Relaxed crystal structures

GaN (Pm-3n), relaxed in r2SCAN:
{"group": "Pm-3n", "cell": {"a": 5.509}, "sites": [["Ga", "6c", 0.25, 0, 0.5], ["N", "6d", 0.25, 0.5, 0]]}

K3Ga2N3 (Cmcm), relaxed in r2SCAN:
{"group": "Cmcm", "cell": {"a": 3.343, "b": 20.521, "c": 10.875}, "sites": [["K", "8f", 0, 0.8732, 0.0961], ["K", "4c", 0, 0.6227, 0.25], ["Ga", "8f", 0, 0.2443, 0.1017], ["N", "8f", 0, 0.3019, 0.9461], ["N", "4c", 0, 0.2953, 0.25]]}

NaGa3(N3)N3 (Pmn21), relaxed in r2SCAN:
{"group": "Pmn2_1", "cell": {"a": 3.193, "b": 14.382, "c": 5.221}, "sites": [["Ga", "2a", 0, 0.0299, 0.0029], ["N", "2a", 0, 0.0316, 0.3784], ["Ga", "2a", 0, 0.1622, 0.5], ["N", "2a", 0, 0.16, 0.8779], ["Ga", "2a", 0, 0.7871, 0.5241], ["N", "2a", 0, 0.7744, 0.8831], ["Na", "2a", 0, 0.3644, 0.5315], ["N", "2a", 0, 0.6485, 0.3911], ["N", "2a", 0, 0.5933, 0.5605], ["N", "2a", 0, 0.541, 0.7288]]}

NaGa2(N3)N2 (Cmc21), relaxed in r2SCAN:
{"group": "Cmc2_1", "cell": {"a": 3.228, "b": 69.392, "c": 5.213}, "sites": [["Ga", "4a", 0, 0.0132, 0.4984], ["N", "4a", 0, 0.0133, 0.875], ["Ga", "4a", 0, 0.5262, -0.0011], ["N", "4a", 0, 0.5261, 0.3752], ["Ga", "4a", 0, 0.5528, 0.4975], ["N", "4a", 0, 0.5528, 0.8747], ["Ga", "4a", 0, 0.0654, 0], ["N", "4a", 0, 0.0656, 0.3757], ["Ga", "4a", 0, 0.0927, 0.4956], ["N", "4a", 0, 0.0923, 0.8746], ["Ga", "4a", 0, 0.603, 0.0205], ["N", "4a", 0, 0.6056, 0.3796], ["Na", "4a", 0, 0.1352, 0.5349], ["N", "4a", 0, 0.6319, 0.8866], ["N", "4a", 0, 0.643, 0.0592], ["N", "4a", 0, 0.6532, 0.2347], ["Na", "4a", 0, 0.6852, 0.4139], ["N", "4a", 0, 0.1739, 0.7268], ["N", "4a", 0, 0.1842, 0.9057], ["N", "4a", 0, 0.1943, 0.0858], ["Na", "4a", 0, 0.2281, 0.2303], ["N", "4a", 0, 0.7182, 0.5524], ["N", "4a", 0, 0.7282, 0.7334], ["N", "4a", 0, 0.7384, 0.9129]]}

Na4MgGa10Ge(N3)4N12 (Cmc21), relaxed in r2SCAN:
{"group": "Cmc2_1", "cell": {"a": 3.214, "b": 115.112, "c": 5.203}, "sites": [["Ga", "4a", 0, 0.008, 0.4987], ["N", "4a", 0, 0.008, 0.8753], ["Ga", "4a", 0, 0.5159, 0.9987], ["N", "4a", 0, 0.5158, 0.3753], ["Ga", "4a", 0, 0.5318, 0.4987], ["N", "4a", 0, 0.5318, 0.8753], ["Ga", "4a", 0, 0.0397, 0.9986], ["N", "4a", 0, 0.0397, 0.3753], ["Ga", "4a", 0, 0.0557, 0.4987], ["N", "4a", 0, 0.0557, 0.8752], ["Ga", "4a", 0, 0.5635, 0.9985], ["N", "4a", 0, 0.5636, 0.3752], ["Ga", "4a", 0, 0.5796, 0.4989], ["N", "4a", 0, 0.5794, 0.8752], ["Ga", "4a", 0, 0.0873, 0.9979], ["N", "4a", 0, 0.0875, 0.375], ["Ga", "4a", 0, 0.1035, 0.499], ["N", "4a", 0, 0.1032, 0.8749], ["Ga", "4a", 0, 0.6114, 0.9916], ["N", "4a", 0, 0.6116, 0.374], ["Ge", "4a", 0, 0.6274, 0.5043], ["N", "4a", 0, 0.6267, 0.8565], ["Mg", "4a", 0, 0.1347, -0.0014], ["N", "4a", 0, 0.1347, 0.3938], ["Na", "4a", 0, 0.6552, 0.56], ["N", "4a", 0, 0.153, 0.9031], ["N", "4a", 0, 0.1592, 0.0828], ["N", "4a", 0, 0.1651, 0.2642], ["Na", "4a", 0, 0.1846, 0.4347], ["N", "4a", 0, 0.6779, 0.7487], ["N", "4a", 0, 0.6841, 0.9274], ["N", "4a", 0, 0.6902, 0.107], ["Na", "4a", 0, 0.7105, 0.2516], ["N", "4a", 0, 0.2046, 0.5738], ["N", "4a", 0, 0.2107, 0.7537], ["N", "4a", 0, 0.2168, 0.9335], ["Na", "4a", 0, 0.237, 0.0833], ["N", "4a", 0, 0.7306, 0.4037], ["N", "4a", 0, 0.7367, 0.5837], ["N", "4a", 0, 0.7429, 0.7624]]}

KGa2(N3)N2 (Cmc21), relaxed in r2SCAN:
{"group": "Cmc2_1", "cell": {"a": 3.268, "b": 75.442, "c": 5.25}, "sites": [["Ga", "4a", 0, 0.0121, 0.5009], ["N", "4a", 0, 0.0124, 0.877], ["Ga", "4a", 0, 0.524, 1.0014], ["N", "4a", 0, 0.5237, 0.3771], ["Ga", "4a", 0, 0.5482, 0.5], ["N", "4a", 0, 0.5485, 0.8768], ["Ga", "4a", 0, 0.0599, 0.0026], ["N", "4a", 0, 0.0596, 0.3775], ["Ga", "4a", 0, 0.0845, 0.498], ["N", "4a", 0, 0.0847, 0.8764], ["Ga", "4a", 0, 0.5943, 0.023], ["N", "4a", 0, 0.5959, 0.3804], ["K", "4a", 0, 0.1262, 0.4929], ["N", "4a", 0, 0.6213, 0.9031], ["N", "4a", 0, 0.6341, 0.0329], ["N", "4a", 0, 0.6467, 0.16], ["K", "4a", 0, 0.6805, 0.3495], ["N", "4a", 0, 0.161, 0.6761], ["N", "4a", 0, 0.1735, 0.808], ["N", "4a", 0, 0.1864, 0.9351], ["K", "4a", 0, 0.223, -0.0335], ["N", "4a", 0, 0.7169, 0.3812], ["N", "4a", 0, 0.7299, 0.5068], ["N", "4a", 0, 0.7424, 0.6384]]}

GaN (Fm-3c), relaxed in r2SCAN:
{"group": "Fm-3c", "cell": {"a": 14.818}, "sites": [["Ga", "96i", 0, 0.0952, 0.1839], ["N", "96i", 0, 0.1839, 0.0965]]}

Na8InGa17(N3)8N18 (Pm), relaxed in r2SCAN:
{"group": "Pm", "cell": {"a": 5.232, "b": 3.242, "c": 49.121, "beta": 90}, "sites": [["In", "1a", 1.0013, 0, 0.0097], ["N", "1a", 0.4112, 0, 0.0096], ["Ga", "1a", 0.5013, 0, 0.0484], ["N", "1a", 0.8731, 0, 0.051], ["Ga", "1b", 0.9999, 0.5, 0.0684], ["N", "1b", 0.3748, 0.5, 0.0666], ["Ga", "1b", 0.4988, 0.5, 0.1045], ["N", "1b", 0.8746, 0.5, 0.1056], ["Ga", "1a", 0.9989, 0, 0.1234], ["N", "1a", 0.3749, 0, 0.1227], ["Ga", "1a", 0.4976, 0, 0.1604], ["N", "1a", 0.8743, 0, 0.1609], ["Ga", "1b", 0, 0.5, 0.1785], ["N", "1b", 0.3753, 0.5, 0.1785], ["Ga", "1b", 0.4954, 0.5, 0.2168], ["N", "1b", 0.8742, 0.5, 0.2165], ["Ga", "1a", 0.0204, 0, 0.2314], ["N", "1a", 0.3789, 0, 0.2349], ["Na", "1b", 0.5366, 0.5, 0.2769], ["N", "1a", 0.8874, 0, 0.2722], ["N", "1a", 0.0602, 0, 0.2878], ["N", "1a", 0.2359, 0, 0.3021], ["Na", "1a", 0.4138, 0, 0.3473], ["N", "1b", 0.726, 0.5, 0.3315], ["N", "1b", 0.9054, 0.5, 0.3458], ["N", "1b", 0.0859, 0.5, 0.36], ["Na", "1b", 0.2277, 0.5, 0.4077], ["N", "1a", 0.549, 0, 0.3942], ["N", "1a", 0.7299, 0, 0.4082], ["N", "1a", 0.9108, 0, 0.4222], ["Na", "1a", 0.0582, 0, 0.4697], ["N", "1b", 0.3776, 0.5, 0.4549], ["N", "1b", 0.5585, 0.5, 0.4689], ["N", "1b", 0.738, 0.5, 0.4833], ["Ga", "1b", 0.5046, 0.5, 0.9892], ["N", "1b", 0.8696, 0.5, 0.9865], ["Ga", "1b", 1.0007, 0.5, 0.9502], ["N", "1b", 0.376, 0.5, 0.9517], ["Ga", "1a", 0.5013, 0, 0.9331], ["N", "1a", 0.8767, 0, 0.9322], ["Ga", "1a", 1.0004, 0, 0.895], ["N", "1a", 0.3769, 0, 0.8955], ["Ga", "1b", 0.5013, 0.5, 0.8772], ["N", "1b", 0.877, 0.5, 0.8769], ["Ga", "1b", 0.9998, 0.5, 0.8394], ["N", "1b", 0.3767, 0.5, 0.8396], ["Ga", "1a", 0.5023, 0, 0.8218], ["N", "1a", 0.8776, 0, 0.8214], ["Ga", "1a", 0.9977, 0, 0.7831], ["N", "1a", 0.3765, 0, 0.7838], ["Ga", "1b", 0.5228, 0.5, 0.7688], ["N", "1b", 0.8811, 0.5, 0.7651], ["Na", "1a", 0.0376, 0, 0.7231], ["N", "1b", 0.3887, 0.5, 0.728], ["N", "1b", 0.5611, 0.5, 0.7123], ["N", "1b", 0.7365, 0.5, 0.698], ["Na", "1b", 0.9143, 0.5, 0.6528], ["N", "1a", 0.2267, 0, 0.6686], ["N", "1a", 0.406, 0, 0.6543], ["N", "1a", 0.5865, 0, 0.6401], ["Na", "1a", 0.7281, 0, 0.5925], ["N", "1b", 0.0495, 0.5, 0.6059], ["N", "1b", 0.2304, 0.5, 0.5919], ["N", "1b", 0.4113, 0.5, 0.5778], ["Na", "1b", 0.5583, 0.5, 0.5305], ["N", "1a", 0.8779, 0, 0.5452], ["N", "1a", 0.0588, 0, 0.5311], ["N", "1a", 0.2383, 0, 0.5168]]}

MgGa2SiN4 (R-3), relaxed in r2SCAN:
{"group": "R-3", "cell": {"a": 10.498, "c": 24.555}, "sites": [["Mg", "18f", 0.1952, 0.1815, 0.1028], ["Ga", "18f", 0.0585, 0.2999, 0.0324], ["N", "18f", 0.2024, -0.0025, 0.1057], ["N", "18f", 0.0566, 0.7478, 0.0288], ["Ga", "18f", 0.1912, 0.0096, 0.5959], ["Si", "18f", 0.065, 0.7735, 0.5316], ["N", "18f", 0.1824, 0.1799, 0.5916], ["N", "18f", 0.0528, 0.2818, 0.522]]}

MgGa2SiN4 (R-3), relaxed in r2SCAN:
{"group": "R-3", "cell": {"a": 10.386, "c": 25.138}, "sites": [["Mg", "18f", 0.1921, 0.1879, 0.0907], ["Ga", "18f", 0.0501, 0.3196, 0.0305], ["N", "18f", 0.2052, 0.0073, 0.0931], ["N", "18f", 0.084, 0.7362, 0.0249], ["Si", "18f", 0.1706, -0.0077, 0.5944], ["Ga", "18f", 0.0654, 0.7592, 0.5274], ["N", "18f", 0.1682, 0.1554, 0.5955], ["N", "18f", 0.0377, 0.2775, 0.5348]]}

MgGa2GeN4 (R-3), relaxed in r2SCAN:
{"group": "R-3", "cell": {"a": 10.637, "c": 25.29}, "sites": [["Mg", "18f", 0.1933, 0.1826, 0.097], ["Ga", "18f", 0.0593, 0.3036, 0.0306], ["N", "18f", 0.1989, 0.0005, 0.0994], ["N", "18f", 0.0623, 0.7482, 0.027], ["Ga", "18f", 0.1887, 0.0075, 0.5971], ["Ge", "18f", 0.0626, 0.7661, 0.5315], ["N", "18f", 0.1818, 0.1779, 0.5938], ["N", "18f", 0.0497, 0.288, 0.5266]]}

CdGa2SiN4 (R-3), relaxed in r2SCAN:
{"group": "R-3", "cell": {"a": 10.815, "c": 24.413}, "sites": [["Cd", "18f", 0.2068, 0.178, 0.1071], ["Ga", "18f", 0.0638, 0.3072, 0.031], ["N", "18f", 0.2096, -0.012, 0.1055], ["N", "18f", 0.0677, 0.7468, 0.0248], ["Ga", "18f", 0.186, 0.009, 0.5983], ["Si", "18f", 0.0622, 0.7827, 0.5322], ["N", "18f", 0.1775, 0.1751, 0.5934], ["N", "18f", 0.0489, 0.2676, 0.5225]]}
